Relaxed surfaces of SnNi9 (P4/mmm)

Miller indices refer to the conventional cell with roughly a = 3.6 Å, c = 17.7 Å. A slab's termination, or an adsorbate's site, needn't be the most stable one. Unless it was free, the lattice is the bulk crystal's, which may come from another functional.

A (001) slab (18 Ni and 2 Sn atoms, net moment 10.4 μB), relaxed in r2SCAN with the first 8 atoms held:
20
Lattice="3.5817 0 0 0 3.5817 0 0 0 30.0666" pbc="T T F"
Ni 1.791 0 12.869
Ni 0 1.791 12.869
Ni 1.791 1.791 14.529
Ni 0 0 14.556
Ni 1.791 0 16.214
Ni 0 1.791 16.214
Ni 0 0 17.898
Ni 1.791 1.791 17.898
Sn 0 0 6.972
Ni 1.791 1.791 7.347
Ni 1.791 0 9.049
Ni 0 1.791 9.049
Sn 0 0 10.944
Ni 1.791 1.791 10.963
Ni 1.791 0 19.576
Ni 0 1.791 19.576
Ni 0 0 21.275
Ni 1.791 1.791 21.275
Ni 1.791 0 22.872
Ni 0 1.791 22.872

A (100) slab (54 Ni and 6 Sn atoms, net moment 31.1 μB), relaxed in r2SCAN with the first 20 atoms held:
60
Lattice="3.5817 0 0 0 17.7017 0 0 0 23.2343" pbc="T T F"
Ni 1.791 0 10.722
Sn 0 1.907 10.722
Ni 1.791 3.822 10.722
Ni 0 5.509 10.722
Ni 1.791 7.167 10.722
Ni 0 8.851 10.722
Ni 1.791 10.535 10.722
Ni 0 12.193 10.722
Ni 1.791 13.88 10.722
Sn 0 15.795 10.722
Ni 0 0 12.513
Ni 1.791 1.891 12.513
Ni 0 3.822 12.513
Ni 1.791 5.482 12.513
Ni 0 7.167 12.513
Ni 1.791 8.851 12.513
Ni 0 10.535 12.513
Ni 1.791 12.22 12.513
Ni 0 13.88 12.513
Ni 1.791 15.811 12.513
Sn 0 1.934 6.881
Sn 0 15.768 6.881
Ni 1.791 0 7.179
Ni 1.791 3.797 7.257
Ni 0 5.488 7.283
Ni 1.791 7.154 7.293
Ni 0 8.851 7.288
Ni 1.791 10.548 7.293
Ni 0 12.213 7.283
Ni 1.791 13.905 7.257
Ni 0 0 8.867
Ni 1.791 1.86 8.853
Ni 0 3.764 8.915
Ni 0 13.938 8.915
Ni 1.791 15.842 8.853
Ni 1.791 5.464 8.978
Ni 0 7.165 8.962
Ni 1.791 8.851 8.963
Ni 0 10.537 8.962
Ni 1.791 12.238 8.978
Ni 1.791 3.803 14.311
Ni 0 5.491 14.296
Ni 1.791 7.166 14.266
Ni 0 8.851 14.263
Ni 1.791 10.536 14.266
Ni 0 12.211 14.296
Ni 1.791 13.898 14.311
Ni 1.791 0 14.391
Sn 0 1.892 14.357
Sn 0 15.81 14.357
Ni 1.791 8.851 15.949
Ni 0 3.833 16.03
Ni 1.791 5.499 15.963
Ni 0 7.183 15.957
Ni 0 10.519 15.957
Ni 1.791 12.203 15.963
Ni 0 13.868 16.03
Ni 0 0 16.123
Ni 1.791 1.926 16.127
Ni 1.791 15.776 16.127
